Relaxed structures: P-3m1 CaCd2As2(0001) on Fm-3m MgSe(100)

7 cells of CaCd2As2(0001) on 8 of MgSe(100), with [1-100] along [011]; the film is strained by +1.2% and +0.2% in the plane and −0.4% along its normal. The learned potential PET-MAD placed the film on the substrate, for up to three pairs of terminations. DFT then relaxed up to 6 Å on each side of the interface, with the rest of the substrate held and the rest of the film rigid, and the same atoms of each slab alone.

The interface (56 As, 28 Ca, 56 Cd, 56 Mg and 56 Se atoms), relaxed in r2SCAN+rVV10:
252
Lattice="-7.7089 0 0 -3.8544 -15.4178 0 0 0 60.48" pbc="T T F"
Se -9.63 -13.498 7.605
Se -5.775 -13.498 7.605
Se -9.63 -9.643 7.605
Se -5.775 -9.643 7.605
Se -5.775 -5.789 7.605
Se -1.921 -5.789 7.605
Se -5.775 -1.935 7.605
Se -1.921 -1.935 7.605
Mg -7.704 -11.567 7.818
Mg -3.849 -11.567 7.818
Mg -7.704 -7.713 7.818
Mg -3.849 -7.713 7.818
Mg -7.704 -3.858 7.818
Mg -3.849 -3.858 7.818
Mg -7.704 -0.004 7.818
Mg -3.849 -0.004 7.818
Mg -9.635 -13.489 10.342
Mg -5.781 -13.489 10.342
Mg -9.635 -9.635 10.342
Mg -5.781 -9.635 10.342
Mg -5.781 -5.781 10.342
Mg -1.926 -5.781 10.342
Mg -5.781 -1.926 10.342
Mg -1.926 -1.926 10.342
Se -7.71 -11.566 10.449
Se -3.856 -11.566 10.449
Se -7.71 -7.712 10.449
Se -3.856 -7.712 10.449
Se -7.71 -3.857 10.449
Se -3.856 -3.857 10.449
Se -3.856 -0.003 10.449
Se -0.002 -0.003 10.449
Se -9.636 -13.491 13.137
Se -5.782 -13.491 13.137
Mg -7.709 -11.563 13.137
Mg -3.854 -11.563 13.137
Se -9.636 -9.636 13.137
Se -5.782 -9.636 13.137
Mg -7.709 -7.709 13.137
Mg -3.854 -7.709 13.137
Se -5.782 -5.782 13.137
Se -1.927 -5.782 13.137
Mg -7.709 -3.854 13.137
Mg -3.854 -3.854 13.137
Se -5.782 -1.927 13.137
Se -1.927 -1.927 13.137
Mg -3.854 0 13.137
Mg 0 0 13.137
Mg -9.636 -13.491 15.862
Mg -5.782 -13.491 15.862
Se -7.709 -11.563 15.862
Se -3.854 -11.563 15.862
Mg -9.636 -9.636 15.862
Mg -5.782 -9.636 15.862
Se -7.709 -7.709 15.862
Se -3.854 -7.709 15.862
Mg -5.782 -5.782 15.862
Mg -1.927 -5.782 15.862
Se -7.709 -3.854 15.862
Se -3.854 -3.854 15.862
Mg -5.782 -1.927 15.862
Mg -1.927 -1.927 15.862
Se -3.854 0 15.862
Se 0 0 15.862
Se -9.636 -13.491 18.588
Se -5.782 -13.491 18.588
Mg -7.709 -11.563 18.588
Mg -3.854 -11.563 18.588
Se -9.636 -9.636 18.588
Se -5.782 -9.636 18.588
Mg -7.709 -7.709 18.588
Mg -3.854 -7.709 18.588
Se -5.782 -5.782 18.588
Se -1.927 -5.782 18.588
Mg -7.709 -3.854 18.588
Mg -3.854 -3.854 18.588
Se -5.782 -1.927 18.588
Se -1.927 -1.927 18.588
Mg -3.854 0 18.588
Mg 0 0 18.588
Se -7.725 -15.412 21.338
Mg -9.595 -13.49 21.297
Se -3.844 -11.569 21.3
Mg -5.777 -9.653 21.326
Mg -9.624 -9.623 21.322
Se -7.698 -7.701 21.307
Se -3.85 -7.716 21.349
Mg -5.744 -5.779 21.298
Se -7.7 -3.852 21.27
Se -3.869 -3.861 21.341
Mg -5.733 -1.926 21.288
Se -7.701 0 21.268
Mg -5.821 -13.513 21.358
Se -7.707 -11.553 21.358
Mg -1.96 -5.754 21.354
Mg -1.988 -1.925 21.359
Mg -0.022 -0.035 23.849
Mg -3.865 -11.626 23.925
Mg -7.717 -7.647 23.943
Mg -7.73 -3.807 23.854
Se -9.66 -13.486 24.047
Se -5.802 -5.787 24.049
Se -5.813 -1.926 24.034
Se -5.779 -13.52 24.091
Se -5.772 -9.66 24.08
Se -9.632 -9.609 24.075
Mg -3.857 -7.747 24.119
Se -1.92 -5.749 24.093
Se -1.946 -1.924 24.058
Mg -7.713 -11.52 24.185
Mg -7.721 -15.405 24.345
Mg -3.866 -3.869 24.343
Cd -5.322 -15.116 26.83
Cd -9.321 -13.041 26.792
Cd -5.365 -10.669 26.778
Cd -9.235 -8.668 26.776
Cd -5.453 -6.303 26.787
Cd -1.469 -4.241 26.823
Cd -5.496 -1.957 26.804
As -7.921 -15.218 27.31
As -4.067 -4.114 27.312
As -7.929 -10.88 27.403
As -4.077 -8.462 27.447
As -4.115 -12.885 27.581
As -7.962 -6.465 27.571
As -7.994 -1.97 27.591
Ca -10.515 -15.174 29.246
Ca -6.676 -12.963 29.224
Ca -2.795 -10.761 29.234
Ca -6.649 -8.58 29.234
Ca -2.816 -6.377 29.23
Ca -6.66 -4.171 29.243
Ca -2.836 -1.964 29.209
As -5.38 -15.177 30.899
As -9.231 -12.979 30.907
As -5.375 -10.769 30.909
As -9.229 -8.574 30.91
As -5.376 -6.363 30.908
As -1.525 -4.165 30.901
As -5.377 -1.962 30.902
Cd -7.941 -15.177 31.823
Cd -4.086 -12.975 31.823
Cd -7.941 -10.772 31.823
Cd -4.086 -8.57 31.823
Cd -7.941 -6.367 31.823
Cd -4.086 -4.165 31.823
Cd -7.941 -1.962 31.823
Cd -5.379 -15.176 33.728
Cd -9.233 -12.973 33.728
Cd -5.379 -10.771 33.728
Cd -9.233 -8.568 33.728
Cd -5.379 -6.366 33.728
Cd -1.524 -4.163 33.728
Cd -5.379 -1.961 33.728
As -7.941 -15.175 34.659
As -4.087 -12.973 34.659
As -7.941 -10.77 34.659
As -4.087 -8.568 34.659
As -7.941 -6.365 34.659
As -4.087 -4.163 34.659
As -7.941 -1.96 34.659
Ca -10.514 -15.177 36.339
Ca -6.659 -12.974 36.339
Ca -2.805 -10.771 36.339
Ca -6.659 -8.569 36.339
Ca -2.805 -6.366 36.339
Ca -6.659 -4.164 36.339
Ca -2.805 -1.961 36.339
As -5.377 -15.175 38.021
As -9.231 -12.973 38.021
As -5.377 -10.77 38.021
As -9.231 -8.568 38.021
As -5.377 -6.365 38.021
As -1.522 -4.163 38.021
As -5.377 -1.96 38.021
Cd -7.941 -15.177 38.949
Cd -4.086 -12.975 38.949
Cd -7.941 -10.772 38.949
Cd -4.086 -8.57 38.949
Cd -7.941 -6.367 38.949
Cd -4.086 -4.165 38.949
Cd -7.941 -1.962 38.949
Cd -5.379 -15.176 40.853
Cd -9.233 -12.973 40.853
Cd -5.379 -10.771 40.853
Cd -9.233 -8.568 40.853
Cd -5.379 -6.366 40.853
Cd -1.524 -4.163 40.853
Cd -5.379 -1.961 40.853
As -7.941 -15.175 41.785
As -4.087 -12.973 41.785
As -7.941 -10.77 41.785
As -4.087 -8.568 41.785
As -7.941 -6.365 41.785
As -4.087 -4.163 41.785
As -7.941 -1.96 41.785
Ca -10.514 -15.177 43.465
Ca -6.659 -12.974 43.465
Ca -2.805 -10.771 43.465
Ca -6.659 -8.569 43.465
Ca -2.805 -6.366 43.465
Ca -6.659 -4.164 43.465
Ca -2.805 -1.961 43.465
As -5.377 -15.175 45.147
As -9.231 -12.973 45.147
As -5.377 -10.77 45.147
As -9.231 -8.568 45.147
As -5.377 -6.365 45.147
As -1.522 -4.163 45.147
As -5.377 -1.96 45.147
Cd -7.941 -15.177 46.075
Cd -4.086 -12.975 46.075
Cd -7.941 -10.772 46.075
Cd -4.086 -8.57 46.075
Cd -7.941 -6.367 46.075
Cd -4.086 -4.165 46.075
Cd -7.941 -1.962 46.075
Cd -5.379 -15.176 47.979
Cd -9.233 -12.973 47.979
Cd -5.379 -10.771 47.979
Cd -9.233 -8.568 47.979
Cd -5.379 -6.366 47.979
Cd -1.524 -4.163 47.979
Cd -5.379 -1.961 47.979
As -7.941 -15.175 48.883
As -4.086 -12.973 48.883
As -7.941 -10.77 48.883
As -4.086 -8.568 48.883
As -7.941 -6.365 48.883
As -4.086 -4.163 48.883
As -7.941 -1.96 48.883
Ca -10.507 -15.173 50.557
Ca -6.653 -12.971 50.557
Ca -2.798 -10.768 50.557
Ca -6.653 -8.566 50.557
Ca -2.798 -6.363 50.557
Ca -6.653 -4.16 50.557
Ca -2.798 -1.958 50.557
As -5.379 -15.176 52.354
As -9.234 -12.973 52.354
As -5.379 -10.771 52.354
As -9.234 -8.568 52.354
As -5.379 -6.365 52.354
As -1.525 -4.163 52.354
As -5.379 -1.96 52.354
Cd -7.939 -15.175 52.907
Cd -4.084 -12.973 52.907
Cd -7.939 -10.771 52.907
Cd -4.084 -8.568 52.907
Cd -7.939 -6.365 52.907
Cd -4.084 -4.163 52.907
Cd -7.939 -1.96 52.907

The strained slab of P-3m1 CaCd2As2(0001) alone (56 As, 28 Ca and 56 Cd atoms), relaxed in r2SCAN+rVV10:
140
Lattice="-7.7089 0 0 -3.8544 -15.4178 0 0 0 40.32" pbc="T T F"
Cd -5.381 -15.177 7.153
Cd -9.235 -12.975 7.153
Cd -5.381 -10.772 7.153
Cd -9.235 -8.569 7.153
Cd -5.381 -6.367 7.153
Cd -1.526 -4.165 7.153
Cd -5.381 -1.962 7.153
As -7.941 -15.177 7.709
As -4.087 -12.975 7.709
As -7.941 -10.772 7.709
As -4.087 -8.57 7.709
As -7.941 -6.367 7.709
As -4.087 -4.165 7.709
As -7.941 -1.962 7.709
Ca -10.515 -15.177 9.506
Ca -6.66 -12.974 9.506
Ca -2.806 -10.772 9.506
Ca -6.66 -8.569 9.506
Ca -2.806 -6.367 9.506
Ca -6.66 -4.164 9.506
Ca -2.806 -1.962 9.506
As -5.374 -15.177 11.18
As -9.228 -12.974 11.18
As -5.374 -10.772 11.18
As -9.228 -8.569 11.18
As -5.374 -6.367 11.18
As -1.52 -4.164 11.18
As -5.374 -1.962 11.18
Cd -7.934 -15.177 12.083
Cd -4.08 -12.975 12.083
Cd -7.934 -10.772 12.083
Cd -4.08 -8.57 12.083
Cd -7.934 -6.367 12.083
Cd -4.08 -4.165 12.083
Cd -7.934 -1.962 12.083
Cd -5.372 -15.176 13.987
Cd -9.227 -12.973 13.987
Cd -5.372 -10.771 13.987
Cd -9.227 -8.568 13.987
Cd -5.372 -6.366 13.987
Cd -1.518 -4.163 13.987
Cd -5.372 -1.961 13.987
As -7.935 -15.175 14.918
As -4.08 -12.973 14.918
As -7.935 -10.77 14.918
As -4.08 -8.568 14.918
As -7.935 -6.365 14.918
As -4.08 -4.163 14.918
As -7.935 -1.96 14.918
Ca -10.507 -15.177 16.599
Ca -6.652 -12.974 16.599
Ca -2.798 -10.771 16.599
Ca -6.652 -8.569 16.599
Ca -2.798 -6.366 16.599
Ca -6.652 -4.164 16.599
Ca -2.798 -1.961 16.599
As -5.37 -15.175 18.281
As -9.225 -12.973 18.281
As -5.37 -10.77 18.281
As -9.225 -8.568 18.281
As -5.37 -6.365 18.281
As -1.516 -4.163 18.281
As -5.37 -1.96 18.281
Cd -7.934 -15.177 19.209
Cd -4.08 -12.975 19.209
Cd -7.934 -10.772 19.209
Cd -4.08 -8.57 19.209
Cd -7.934 -6.367 19.209
Cd -4.08 -4.165 19.209
Cd -7.934 -1.962 19.209
Cd -5.372 -15.176 21.113
Cd -9.227 -12.973 21.113
Cd -5.372 -10.771 21.113
Cd -9.227 -8.568 21.113
Cd -5.372 -6.366 21.113
Cd -1.518 -4.163 21.113
Cd -5.372 -1.961 21.113
As -7.935 -15.175 22.044
As -4.08 -12.973 22.044
As -7.935 -10.77 22.044
As -4.08 -8.568 22.044
As -7.935 -6.365 22.044
As -4.08 -4.163 22.044
As -7.935 -1.96 22.044
Ca -10.507 -15.177 23.725
Ca -6.652 -12.974 23.725
Ca -2.798 -10.771 23.725
Ca -6.652 -8.569 23.725
Ca -2.798 -6.366 23.725
Ca -6.652 -4.164 23.725
Ca -2.798 -1.961 23.725
As -5.37 -15.175 25.406
As -9.225 -12.973 25.406
As -5.37 -10.77 25.406
As -9.225 -8.568 25.406
As -5.37 -6.365 25.406
As -1.516 -4.163 25.406
As -5.37 -1.96 25.406
Cd -7.934 -15.177 26.334
Cd -4.08 -12.975 26.334
Cd -7.934 -10.772 26.334
Cd -4.08 -8.57 26.334
Cd -7.934 -6.367 26.334
Cd -4.08 -4.165 26.334
Cd -7.934 -1.962 26.334
Cd -5.372 -15.176 28.239
Cd -9.227 -12.973 28.239
Cd -5.372 -10.771 28.239
Cd -9.227 -8.568 28.239
Cd -5.372 -6.366 28.239
Cd -1.518 -4.163 28.239
Cd -5.372 -1.961 28.239
As -7.934 -15.175 29.143
As -4.08 -12.973 29.143
As -7.934 -10.77 29.143
As -4.08 -8.568 29.143
As -7.934 -6.365 29.143
As -4.08 -4.163 29.143
As -7.934 -1.96 29.143
Ca -10.501 -15.173 30.817
Ca -6.646 -12.971 30.817
Ca -2.792 -10.768 30.817
Ca -6.646 -8.566 30.817
Ca -2.792 -6.363 30.817
Ca -6.646 -4.16 30.817
Ca -2.792 -1.958 30.817
As -5.373 -15.176 32.613
As -9.227 -12.973 32.613
As -5.373 -10.771 32.613
As -9.227 -8.568 32.613
As -5.373 -6.365 32.613
As -1.518 -4.163 32.613
As -5.373 -1.96 32.613
Cd -7.932 -15.175 33.167
Cd -4.077 -12.973 33.167
Cd -7.932 -10.771 33.167
Cd -4.077 -8.568 33.167
Cd -7.932 -6.365 33.167
Cd -4.077 -4.163 33.167
Cd -7.932 -1.96 33.167
